Relaxed structures from a DFT study of Ca on Ga's site at the intrinsic stacking fault on (111) in GaN (F-43m)

They can include metastable forms and reference structures, such as a clean host or a free molecule. Learned potentials proposed many of the starting structures, and made any amorphous part.

A guest at one site (CaGa95N96, charge -1), relaxed in r2SCAN:
192
Lattice="9.543 -5.5097 0 0 11.0193 0 0 0 20.7713" pbc="T T T"
Ga 4.774 -2.753 0
Ga 6.362 -0.002 0
Ga 7.951 2.757 0
Ga 0.003 5.51 0
Ga 3.179 5.511 0
Ga 6.363 5.508 0
Ga 3.187 -0.003 0.053
Ga 1.591 2.762 0.053
Ga 9.538 5.507 0.053
N 4.779 -2.756 1.958
N 7.958 -2.757 1.954
N 3.207 -0.015 2.01
N 6.368 -0.005 1.958
N 1.591 2.785 2.01
N 4.767 2.752 1.954
N 7.946 2.753 1.958
N 0.002 5.517 1.958
N 3.18 5.517 1.958
N 6.357 5.505 1.958
N 9.518 5.495 2.01
N 1.591 8.27 1.954
Ga 6.368 -3.677 2.595
Ga 1.591 -0.914 2.609
Ga 4.788 -0.927 2.62
Ga 7.96 -0.92 2.595
Ga 0.004 1.835 2.609
Ga 3.178 1.835 2.609
Ga 6.357 1.832 2.595
Ga 1.591 4.611 2.62
Ga 4.765 4.589 2.595
Ga 7.937 4.582 2.62
Ga -0.001 7.353 2.595
Ga 3.183 7.353 2.595
N 6.365 -3.675 4.55
N 7.956 -0.919 4.55
N 6.36 1.835 4.55
N 4.769 4.59 4.55
N 0 7.35 4.55
N 3.182 7.35 4.55
N 1.591 -0.92 4.563
N 4.782 -0.924 4.569
N -0.001 1.838 4.563
N 3.183 1.838 4.563
N 1.591 4.603 4.569
N 7.943 4.586 4.569
Ga 3.184 -1.835 5.199
Ga 6.371 -1.841 5.2
Ga 1.591 0.919 5.2
Ga 4.772 0.916 5.199
Ga 7.953 0.919 5.189
Ga 0.002 3.675 5.199
Ga 3.18 3.675 5.199
Ga 6.354 3.669 5.2
Ga 9.541 3.674 5.199
Ga 1.591 6.438 5.2
Ga 4.772 6.428 5.189
Ga 7.953 6.426 5.199
N 7.952 -4.591 7.148
N 3.182 -1.837 7.148
N 6.366 -1.838 7.148
N 1.591 0.919 7.149
N 4.773 0.918 7.148
N 7.953 0.919 7.139
N 0 3.674 7.148
N 3.182 3.674 7.148
N 6.359 3.671 7.148
N 1.591 6.432 7.148
N 4.772 6.428 7.139
N 0 9.183 7.148
Ga 4.773 -2.756 7.791
Ga 7.955 -2.755 7.796
Ga 0 0 7.793
Ga 3.182 0 7.793
Ga 6.364 0 7.791
Ga 1.591 2.756 7.793
Ga 4.77 2.754 7.796
Ga 7.952 2.754 7.791
Ga 0 5.511 7.791
Ga 3.182 5.511 7.791
Ga 6.361 5.51 7.791
Ga 1.591 8.267 7.796
N 7.952 -2.754 9.739
N 0.001 0 9.736
N 3.182 0 9.736
N 6.364 0.003 9.734
N 9.541 0 9.734
N 1.591 2.755 9.736
N 4.773 2.756 9.739
N 7.954 2.753 9.734
N 3.184 5.51 9.734
N 6.361 5.512 9.734
N 1.591 8.263 9.739
N 4.771 8.263 9.734
Ga 7.953 -4.592 10.384
Ga 3.182 -1.836 10.384
Ga 6.358 -1.834 10.381
Ga 1.591 0.919 10.386
Ga 4.772 0.918 10.384
Ga 7.953 0.919 10.389
Ga 0.001 3.674 10.384
Ga 3.181 3.674 10.384
Ga 6.367 3.676 10.381
Ga 1.591 6.423 10.381
Ga 4.772 6.428 10.389
Ga 0 9.183 10.384
N 7.954 -4.589 12.323
N 3.18 -1.836 12.323
N 6.349 -1.829 12.318
N 1.591 0.919 12.325
N 4.771 0.92 12.323
N 7.953 0.919 12.333
N -0.001 3.672 12.323
N 3.183 3.672 12.323
N 6.376 3.681 12.318
N 1.591 6.413 12.318
N 4.772 6.428 12.333
N 0.002 9.183 12.323
Ga 4.767 -2.752 12.983
Ga 7.94 -2.747 12.959
Ga 0.002 0.001 12.979
Ga 3.18 0.001 12.979
Ga 6.357 0.004 12.983
Ga 1.591 2.754 12.979
Ga 4.785 2.763 12.959
Ga 7.958 2.758 12.983
Ga 0 5.504 12.983
Ga 3.182 5.504 12.983
Ga 6.368 5.513 12.983
Ga 1.591 8.25 12.959
N 7.919 -2.735 14.882
N 0.005 0.003 14.918
N 3.177 0.003 14.918
N 6.353 0.009 14.925
N 9.54 -0.012 14.925
N 1.591 2.75 14.918
N 4.806 2.775 14.882
N 7.965 2.759 14.925
N 3.185 5.497 14.925
N 6.372 5.519 14.925
N 1.591 8.226 14.882
N 4.76 8.268 14.925
Ga 6.355 -3.662 15.578
Ga 9.506 -3.651 15.555
Ga 4.761 -0.912 15.583
Ga 7.94 -0.917 15.578
Ga 6.37 1.848 15.578
Ga 3.219 1.858 15.555
Ga 1.591 4.579 15.583
Ga 4.785 4.592 15.578
Ga 7.964 4.598 15.583
Ga 0.006 7.335 15.578
Ga 3.176 7.335 15.578
Ga 1.591 10.058 15.555
N 9.335 -3.552 17.435
N 3.391 1.958 17.435
N 1.591 9.86 17.435
N 4.764 -0.913 17.529
N 7.918 -0.888 17.524
N 9.534 1.791 17.524
N 6.406 1.852 17.524
N 1.591 4.582 17.529
N 4.807 4.622 17.524
N 7.961 4.596 17.529
N 3.19 7.301 17.524
N 6.319 7.361 17.524
Ga 7.917 -4.569 18.159
Ga 6.352 -1.83 18.171
Ga 9.506 -1.816 18.159
Ca 1.591 0.919 18.187
Ga 4.808 0.94 18.159
Ga 7.953 0.919 18.179
Ga 3.219 3.694 18.159
Ga 6.373 3.679 18.171
Ga 1.591 6.417 18.171
Ga 4.772 6.428 18.179
Ga 0.001 9.141 18.159
Ga 3.181 9.141 18.159
N 3.186 -1.835 20.128
N 6.365 -1.838 20.128
N 4.773 0.914 20.128
N 7.953 0.919 20.136
N 0.004 3.677 20.128
N 3.178 3.677 20.128
N 6.359 3.672 20.128
N 9.539 3.674 20.128
N 1.591 6.432 20.128
N 4.772 6.428 20.136
N 7.951 6.423 20.128
N 1.591 0.919 20.407
Ga 7.96 -2.759 20.765
Ga 4.765 2.751 20.765
Ga 1.591 8.273 20.765

A guest at one site (CaGa95N96, charge -1), relaxed in r2SCAN:
192
Lattice="9.543 -5.5097 0 0 11.0193 0 0 0 20.7713" pbc="T T T"
Ca 0 0.001 0.013
Ga 6.362 0.001 0.005
Ga 3.181 5.511 0.005
N 4.774 -2.755 1.954
N 7.956 -2.75 1.954
N 3.182 -0.003 1.954
N 6.362 0.001 1.962
N 1.587 2.76 1.954
N 4.768 2.754 1.954
N 7.948 2.757 1.954
N 0 5.514 1.954
N 3.181 5.511 1.962
N 6.36 5.506 1.954
N 1.595 8.267 1.954
N 0 0.001 2.232
Ga 6.369 -3.676 2.592
Ga 4.771 -0.919 2.597
Ga 7.955 -0.917 2.597
Ga 3.174 1.834 2.592
Ga 6.36 1.84 2.597
Ga 1.588 4.593 2.597
Ga 4.772 4.59 2.597
Ga 3.183 7.349 2.597
Ga 0 7.355 2.592
Ga 1.596 -0.92 2.65
Ga 0 1.845 2.65
Ga 7.947 4.589 2.65
N 6.367 -3.675 4.551
N 1.616 -0.932 4.607
N 4.777 -0.922 4.555
N 7.954 -0.91 4.555
N 3.176 1.835 4.551
N 6.355 1.836 4.555
N 0 1.868 4.607
N 1.589 4.599 4.555
N 4.766 4.588 4.555
N 7.927 4.578 4.607
N 3.188 7.346 4.555
N 0 7.353 4.551
Ga 7.956 -4.592 5.206
Ga 3.197 -1.845 5.217
Ga 6.368 -1.838 5.192
Ga 1.587 0.917 5.206
Ga 4.766 0.915 5.192
Ga 7.951 0.926 5.192
Ga 0 3.693 5.217
Ga 3.175 3.672 5.192
Ga 6.346 3.665 5.217
Ga 1.592 6.436 5.192
Ga 4.776 6.425 5.192
Ga 0 9.188 5.206
N 6.365 -1.836 7.147
N 4.769 0.917 7.147
N 7.952 0.922 7.147
N 3.178 3.674 7.147
N 1.591 6.432 7.147
N 4.774 6.427 7.147
N 7.951 -4.589 7.16
N 3.191 -1.841 7.166
N 1.592 0.92 7.16
N 0 3.686 7.166
N 6.352 3.669 7.166
N 0 9.182 7.16
Ga 4.779 -2.758 7.799
Ga 7.954 -2.752 7.797
Ga 0 0.001 7.798
Ga 3.182 -0.001 7.797
Ga 6.362 0.001 7.79
Ga 1.589 2.758 7.797
Ga 4.763 2.751 7.799
Ga 7.95 2.757 7.797
Ga 0 5.52 7.799
Ga 3.181 5.511 7.79
Ga 6.361 5.509 7.797
Ga 1.593 8.266 7.797
N 4.775 -2.756 9.745
N 7.952 -2.753 9.744
N 0 0.001 9.745
N 3.182 0.001 9.744
N 6.362 0.001 9.739
N 1.591 2.757 9.744
N 4.768 2.754 9.745
N 7.952 2.755 9.744
N 0 5.515 9.745
N 3.181 5.511 9.739
N 6.361 5.511 9.744
N 1.591 8.265 9.744
Ga 7.952 -4.59 10.387
Ga 3.182 -1.836 10.384
Ga 6.363 -1.834 10.389
Ga 1.591 0.92 10.387
Ga 4.772 0.918 10.389
Ga 7.951 0.92 10.389
Ga 0 3.675 10.384
Ga 3.18 3.676 10.389
Ga 6.361 3.674 10.384
Ga 1.592 6.429 10.389
Ga 4.771 6.428 10.389
Ga 0 9.183 10.387
N 7.952 -4.59 12.33
N 3.178 -1.834 12.326
N 6.361 -1.834 12.333
N 1.591 0.919 12.33
N 4.773 0.919 12.333
N 7.952 0.918 12.333
N 0 3.671 12.326
N 3.182 3.676 12.333
N 6.364 3.676 12.326
N 1.591 6.428 12.333
N 4.77 6.429 12.333
N 0 9.184 12.33
Ga 4.766 -2.751 12.974
Ga 7.953 -2.754 12.977
Ga 0 0.001 12.978
Ga 3.18 0.001 12.977
Ga 6.362 0.001 12.985
Ga 1.59 2.756 12.977
Ga 4.776 2.759 12.974
Ga 7.952 2.757 12.977
Ga 0 5.505 12.974
Ga 3.181 5.511 12.985
Ga 6.362 5.51 12.977
Ga 1.591 8.266 12.977
N 7.951 -2.755 14.917
N 4.758 -2.746 14.913
N 0 0.001 14.919
N 3.18 0.003 14.917
N 6.362 0.001 14.93
N 1.591 2.754 14.917
N 4.784 2.764 14.913
N 7.954 2.756 14.917
N 0 5.496 14.913
N 3.181 5.511 14.93
N 6.363 5.512 14.917
N 1.588 8.266 14.917
Ga 6.349 -3.665 15.556
Ga 1.589 -0.916 15.576
Ga 4.766 -0.914 15.58
Ga 7.952 -0.923 15.58
Ga 0 1.836 15.576
Ga 3.194 1.845 15.556
Ga 6.368 1.841 15.58
Ga 1.591 4.586 15.58
Ga 4.777 4.596 15.58
Ga 7.954 4.593 15.576
Ga 0 7.333 15.556
Ga 3.175 7.35 15.58
N 6.328 -3.652 17.479
N 1.586 -0.915 17.515
N 4.762 -0.908 17.523
N 7.949 -0.93 17.523
N 0 1.833 17.515
N 6.374 1.842 17.523
N 3.215 1.857 17.479
N 1.593 4.58 17.523
N 4.781 4.601 17.523
N 7.957 4.595 17.515
N 0 7.308 17.479
N 3.168 7.351 17.523
Ga 7.915 -4.569 18.152
Ga 3.17 -1.829 18.18
Ga 6.349 -1.835 18.175
Ga 1.628 0.941 18.152
Ga 4.779 0.93 18.175
Ga 7.958 0.908 18.175
Ga 0 3.661 18.18
Ga 3.194 3.675 18.175
Ga 6.373 3.681 18.18
Ga 1.585 6.417 18.175
Ga 4.764 6.44 18.175
Ga 0 9.141 18.152
N 7.743 -4.47 20.032
N 1.799 1.04 20.032
N 0 8.943 20.032
N 3.172 -1.83 20.127
N 6.327 -1.805 20.121
N 4.815 0.934 20.121
N 7.943 0.874 20.121
N 0 3.665 20.127
N 3.216 3.705 20.121
N 6.37 3.679 20.127
N 1.599 6.384 20.121
N 4.728 6.444 20.121
Ga 4.761 -2.748 20.768
Ga 7.915 -2.733 20.756
Ga 3.217 0.023 20.756
Ga 7.953 2.714 20.756
Ga 1.628 2.777 20.756
Ga 4.782 2.762 20.768
Ga 0 5.499 20.768
Ga 6.325 5.533 20.756
Ga 1.59 8.223 20.756
